Relaxed point defects in ZnO (F-43m)

Each is one defect in a periodic cell, named by the atoms that it adds and removes. Nearby atoms may have rearranged, and its site needn't be the most stable one. Unless it was free, the lattice is the bulk crystal's, which may come from another functional.

Ni in place of one Zn atom (NiO27Zn26, atomic moments summing to 1.9 μB), relaxed in r2SCAN:
54
Lattice="-6.8291 0 6.8291 0 6.8291 6.8291 -6.8291 6.8291 0" pbc="T T T"
Zn -2.27 0.028 2.29
Zn -4.53 2.299 2.256
Zn -0.028 2.273 2.292
Zn -2.3 4.531 2.255
Zn -6.799 4.558 2.29
Zn -4.555 6.801 2.293
O -3.414 3.414 3.44
O -5.675 5.677 3.46
O -7.981 7.981 3.461
Zn -6.809 2.281 4.528
Zn -4.542 4.542 4.6
Zn -6.828 6.829 4.568
Zn -9.116 9.116 4.6
O -5.699 3.398 5.718
O -7.972 5.686 5.697
O -3.396 5.699 5.716
O -10.261 7.96 5.717
O -5.683 7.973 5.695
O -7.958 10.261 5.716
Ni -6.83 0.009 6.826
Zn -6.838 4.552 6.839
Zn -9.107 6.821 6.838
Zn -4.549 6.838 6.837
Zn -6.819 9.107 6.837
Zn -11.411 9.077 6.862
Zn -9.072 11.414 6.861
O -7.979 3.394 7.955
O -10.265 5.679 7.954
O -5.693 5.694 7.968
O -12.55 7.936 8.023
O -7.963 7.965 7.967
O -3.393 7.98 7.955
O -10.241 10.246 7.956
O -5.678 10.265 7.955
O -7.929 12.556 8.017
Zn -4.55 4.554 9.095
Zn -6.828 6.83 9.11
Zn -9.103 9.108 9.095
O -7.987 5.671 10.208
O -10.242 7.964 10.235
O -5.671 7.987 10.21
O -12.524 10.246 10.236
O -7.96 10.245 10.236
O -10.242 12.527 10.236
Zn -6.849 4.551 11.357
Zn -9.108 6.81 11.356
Zn -4.55 6.848 11.358
Zn -11.382 9.105 11.365
Zn -9.102 11.385 11.367
O -7.936 7.936 12.46
O -10.244 10.246 12.506
O -12.559 12.558 12.465
Zn -9.084 9.084 13.608
Zn -11.408 11.408 13.607

Ni in place of one Zn atom (NiO27Zn26, charge +2), loosely relaxed in r2SCAN:
54
Lattice="-6.8291 0 6.8291 0 6.8291 6.8291 -6.8291 6.8291 0" pbc="T T T"
Zn -2.341 2.345 0.066
Zn -4.486 4.485 0.075
Zn -4.567 6.805 2.247
Zn -0.034 2.269 2.255
Zn -2.265 4.563 2.345
O -3.432 3.405 3.434
O -5.709 5.694 3.379
O -7.976 7.946 3.374
Zn -2.285 2.247 4.529
Zn -6.834 2.328 4.548
Zn -4.567 4.571 4.537
Zn -6.85 6.817 4.535
Zn -4.57 9.085 4.544
Zn -2.32 6.841 4.562
Zn -6.823 11.327 4.563
O -5.703 3.43 5.699
O -7.979 5.679 5.673
O -3.43 5.703 5.7
O -10.254 7.94 5.688
O -5.706 7.953 5.667
O -7.972 10.217 5.689
Zn -4.549 2.28 6.771
Zn -2.293 4.534 6.773
Zn -6.846 4.578 6.834
Zn -9.099 6.804 6.821
Zn -4.595 6.833 6.828
Zn -6.834 9.064 6.821
O -12.64 7.864 7.809
O -7.865 12.612 7.802
O -10.249 10.235 7.933
O -7.978 3.441 7.994
O -10.222 5.682 7.998
O -5.706 5.695 7.982
O -7.974 7.945 7.968
O -3.443 7.967 7.975
O -5.697 10.208 7.973
Zn -4.573 4.541 9.074
Zn -6.848 6.82 9.109
Zn -2.282 6.831 9.057
Zn -9.11 9.085 9.073
Zn -4.579 9.079 9.139
Zn -6.812 11.375 9.067
O -10.265 7.956 10.215
O -12.528 10.219 10.219
O -7.973 10.251 10.204
O -10.239 12.511 10.203
O -7.949 5.708 10.332
O -5.722 7.942 10.31
Zn -9.109 11.378 11.362
Zn -11.362 13.628 11.371
O -10.252 10.238 12.494
O -12.494 12.475 12.649
O -7.991 7.998 12.651
Ni -6.834 6.827 13.489

Ni in place of one Zn atom (NiO27Zn26, charge +4), relaxed in r2SCAN:
54
Lattice="-6.8291 0 6.8291 0 6.8291 6.8291 -6.8291 6.8291 0" pbc="T T T"
Zn -2.294 2.294 0.033
Zn -4.542 4.531 0.034
Ni -6.836 6.824 0.053
Zn -0.034 2.299 2.298
Zn -4.541 6.82 2.286
O -3.425 3.402 3.383
O -5.705 5.692 3.376
O -7.978 7.947 3.377
Zn -6.804 2.284 4.54
Zn -2.293 2.26 4.529
Zn -0.039 4.534 4.541
Zn -4.555 4.552 4.522
Zn -6.842 6.819 4.543
Zn -2.282 6.806 4.549
Zn -4.566 9.093 4.558
O -5.692 3.416 5.675
O -7.977 5.685 5.675
O -3.415 5.685 5.676
O -10.264 7.953 5.675
O -5.703 7.954 5.672
O -7.981 10.229 5.675
Zn -4.535 2.299 6.79
Zn -2.309 4.518 6.793
Zn -6.834 4.564 6.813
Zn -9.098 6.828 6.813
Zn -4.579 6.815 6.812
Zn -6.841 9.079 6.813
O -12.581 7.939 7.881
O -3.415 7.946 7.944
O -7.921 12.54 7.877
O -7.963 3.415 7.959
O -10.257 5.702 7.955
O -5.699 5.684 7.956
O -7.976 7.959 7.956
O -10.252 10.237 7.963
O -5.707 10.232 7.951
Zn -4.578 4.548 9.092
Zn -9.113 4.558 9.101
Zn -6.841 6.819 9.082
Zn -2.313 6.826 9.108
Zn -9.104 9.089 9.092
Zn -4.565 9.08 9.093
Zn -6.815 11.34 9.119
O -7.969 5.692 10.242
O -5.708 7.949 10.238
O -10.24 7.959 10.246
O -12.53 10.243 10.248
O -7.977 10.227 10.243
O -10.267 12.511 10.24
Zn -4.568 6.833 11.373
Zn -9.111 11.378 11.383
O -10.252 10.237 12.519
O -7.859 7.876 12.609
O -12.644 12.599 12.61

Ni in place of one Zn atom (NiO27Zn26, charge -2, atomic moments summing to 1.9 μB), loosely relaxed in r2SCAN:
54
Lattice="-6.8291 0 6.8291 0 6.8291 6.8291 -6.8291 6.8291 0" pbc="T T T"
Zn -2.308 2.306 0.04
Zn -4.518 4.515 0.04
Zn -4.558 2.272 2.321
Zn -0.007 2.251 2.257
Zn -2.274 4.558 2.325
Zn -4.582 6.828 2.257
O -3.418 3.416 3.448
O -5.702 5.691 3.412
O -7.971 7.959 3.413
Zn -4.556 9.102 4.546
Zn -6.847 2.296 4.564
Zn -4.571 4.565 4.562
Zn -11.361 6.808 4.56
Zn -6.834 6.828 4.556
Zn -2.303 6.849 4.566
Zn -9.099 9.09 4.561
Zn -6.812 11.35 4.561
O -5.704 3.429 5.704
O -7.973 5.687 5.694
O -3.431 5.7 5.7
O -10.234 7.955 5.703
O -5.693 7.968 5.696
O -7.962 10.228 5.699
Zn -4.56 2.272 6.819
Zn -6.842 4.56 6.846
Zn -2.254 4.577 6.82
Zn -9.102 6.819 6.845
Zn -4.56 6.836 6.85
Zn -6.825 9.101 6.848
O -12.539 7.956 7.941
O -10.239 10.248 7.945
O -7.922 12.564 7.891
O -7.977 3.431 7.995
O -10.231 5.684 7.995
O -5.701 5.696 7.985
O -7.964 7.958 7.984
O -3.43 7.975 7.994
O -5.684 10.229 7.994
Zn -6.832 6.828 9.134
Zn -9.109 9.116 9.098
Zn -11.373 11.378 9.097
Zn -6.847 11.421 9.06
Zn -9.065 13.641 9.058
O -10.257 7.966 10.223
O -12.52 10.228 10.221
O -7.962 10.258 10.222
O -10.226 12.524 10.219
O -7.962 5.697 10.293
O -5.698 7.959 10.283
Zn -9.105 11.382 11.367
O -8.043 8.038 12.524
O -10.241 10.241 12.505
O -12.444 12.431 12.516
Ni -6.745 6.901 13.454

Ni in place of one Zn atom (NiO27Zn26, charge -1, atomic moments summing to 1.3 μB), loosely relaxed in r2SCAN:
54
Lattice="-6.8291 0 6.8291 0 6.8291 6.8291 -6.8291 6.8291 0" pbc="T T T"
Zn -2.301 2.319 0.049
Zn -4.516 4.531 0.05
Zn -4.554 2.273 2.324
Zn -6.819 4.588 2.267
Zn -2.266 4.564 2.326
Zn -9.068 6.835 2.265
O -3.411 3.418 3.45
O -5.682 5.711 3.419
O -7.948 7.975 3.418
Zn -6.84 2.313 4.563
Zn -9.096 4.563 4.556
Zn -4.554 4.579 4.564
Zn -11.351 6.813 4.567
Zn -6.818 6.841 4.563
Zn -9.082 9.101 4.563
Zn -6.806 11.366 4.564
O -5.692 3.439 5.7
O -7.959 5.7 5.705
O -3.419 5.713 5.706
O -10.221 7.963 5.7
O -5.678 7.982 5.7
O -7.949 10.236 5.706
Zn -4.568 2.26 6.821
Zn -2.261 4.568 6.821
Zn -4.551 6.847 6.849
Zn -6.828 4.562 6.855
Zn -9.097 6.83 6.855
Zn -6.814 9.107 6.85
O -12.556 7.934 7.891
O -10.239 10.249 7.947
O -7.942 12.539 7.947
O -7.967 3.436 8.002
O -10.223 5.691 8.002
O -5.688 5.706 7.989
O -7.953 7.97 7.989
O -3.42 7.978 8.001
O -5.679 10.235 8.002
Zn -6.824 6.834 9.135
Zn -11.419 6.859 9.06
Zn -13.63 9.07 9.061
Zn -9.108 9.121 9.101
Zn -11.368 11.379 9.101
O -10.255 7.974 10.224
O -12.516 10.236 10.225
O -7.963 10.267 10.23
O -10.222 12.526 10.23
O -7.954 5.705 10.288
O -5.692 7.964 10.294
Zn -9.122 6.859 11.39
Zn -11.373 9.117 11.373
O -8.037 8.061 12.519
O -10.238 10.254 12.517
O -12.437 12.451 12.526
Ni -6.914 6.754 13.442

Ni in place of one Zn atom (NiO64Zn63, charge +1, atomic moments summing to 2.9 μB), relaxed in r2SCAN:
128
Lattice="-9.1054 0 9.1054 0 9.1054 9.1054 -9.1054 9.1054 0" pbc="T T T"
Zn -2.285 2.285 0.02
Zn -6.819 6.819 0.02
Ni -9.104 9.098 0.006
Zn -2.289 0.015 2.29
Zn -0.015 2.289 2.289
Zn -9.091 6.815 2.291
Zn -6.818 9.092 2.289
O -3.411 3.411 3.41
O -5.695 5.694 3.41
O -7.973 7.972 3.41
O -10.238 10.238 3.41
Zn -4.553 4.553 4.552
Zn -11.383 6.827 4.564
Zn -6.827 6.827 4.561
Zn -9.106 9.106 4.57
Zn -11.384 11.385 4.561
Zn -6.827 11.383 4.564
O -5.694 3.411 5.694
O -7.975 5.688 5.689
O -3.411 5.694 5.694
O -10.245 7.965 5.69
O -5.689 7.974 5.689
O -12.522 10.236 5.689
O -7.966 10.245 5.69
O -10.236 12.522 5.689
Zn -6.824 0.017 6.825
Zn -9.089 2.281 6.826
Zn -11.382 4.56 6.831
Zn -6.827 4.56 6.827
Zn -13.651 6.83 6.831
Zn -9.105 6.833 6.833
Zn -4.56 6.827 6.827
Zn -0.016 6.824 6.825
Zn -11.378 9.106 6.833
Zn -6.833 9.105 6.832
Zn -2.279 9.09 6.827
Zn -13.651 11.385 6.827
Zn -9.106 11.378 6.833
Zn -4.559 11.381 6.83
Zn -11.383 13.652 6.827
Zn -6.829 13.651 6.831
O -7.971 3.41 7.975
O -10.245 5.691 7.966
O -5.688 5.688 7.975
O -12.521 7.966 7.966
O -7.967 7.967 7.968
O -3.409 7.971 7.974
O -14.801 10.239 7.974
O -10.243 10.243 7.968
O -5.691 10.244 7.966
O -12.522 12.522 7.975
O -7.966 12.52 7.966
O -10.239 14.802 7.974
Zn -6.821 2.285 9.094
Zn -9.105 4.572 9.105
Zn -11.378 6.834 9.106
Zn -6.832 6.833 9.105
Zn -2.285 6.82 9.094
Zn -13.641 9.107 9.106
Zn -9.106 9.106 9.105
Zn -4.57 9.105 9.105
Zn -11.379 11.379 9.105
Zn -6.833 11.378 9.106
Zn -9.106 13.64 9.105
Zn -13.658 13.658 9.114
O -10.237 3.411 10.24
O -12.521 5.689 10.236
O -7.964 5.69 10.246
O -14.8 7.974 10.24
O -10.243 7.968 10.244
O -5.69 7.965 10.246
O -17.128 10.19 10.194
O -12.521 10.246 10.246
O -7.968 10.243 10.243
O -3.411 10.236 10.24
O -14.811 12.506 10.247
O -10.246 12.52 10.246
O -5.689 12.521 10.236
O -12.506 14.81 10.247
O -7.974 14.8 10.239
O -10.193 17.123 10.199
Zn -11.383 4.562 11.384
Zn -6.828 4.562 11.384
Zn -13.65 6.828 11.384
Zn -9.105 6.833 11.378
Zn -4.562 6.828 11.384
Zn -11.378 9.106 11.378
Zn -6.832 9.106 11.378
Zn -13.65 11.382 11.385
Zn -9.106 11.378 11.378
Zn -4.561 11.384 11.384
Zn -11.383 13.648 11.384
Zn -6.828 13.65 11.384
O -10.235 5.689 12.522
O -12.521 7.975 12.522
O -7.965 7.965 12.521
O -14.809 10.245 12.51
O -10.246 10.245 12.521
O -5.689 10.235 12.523
O -17.071 12.507 12.509
O -12.521 12.52 12.525
O -7.975 12.521 12.522
O -14.795 14.795 12.525
O -10.246 14.807 12.51
O -12.508 17.071 12.509
Zn -9.106 9.106 13.64
Zn -11.383 6.828 13.652
Zn -6.83 6.83 13.652
Zn -13.655 9.113 13.662
Zn -11.381 11.381 13.653
Zn -6.828 11.384 13.651
Zn -18.203 13.662 13.662
Zn -13.658 13.658 13.661
Zn -9.113 13.654 13.662
Zn -13.661 18.204 13.661
O -10.237 7.973 14.801
O -12.502 10.243 14.816
O -7.973 10.238 14.801
O -14.794 12.521 14.798
O -10.244 12.501 14.816
O -17.072 14.813 14.815
O -12.522 14.794 14.798
O -14.813 17.073 14.815
O -10.188 10.19 17.135
O -12.504 12.504 17.075
O -14.811 14.811 17.074
O -17.122 17.123 17.128
Zn -13.658 13.658 18.204
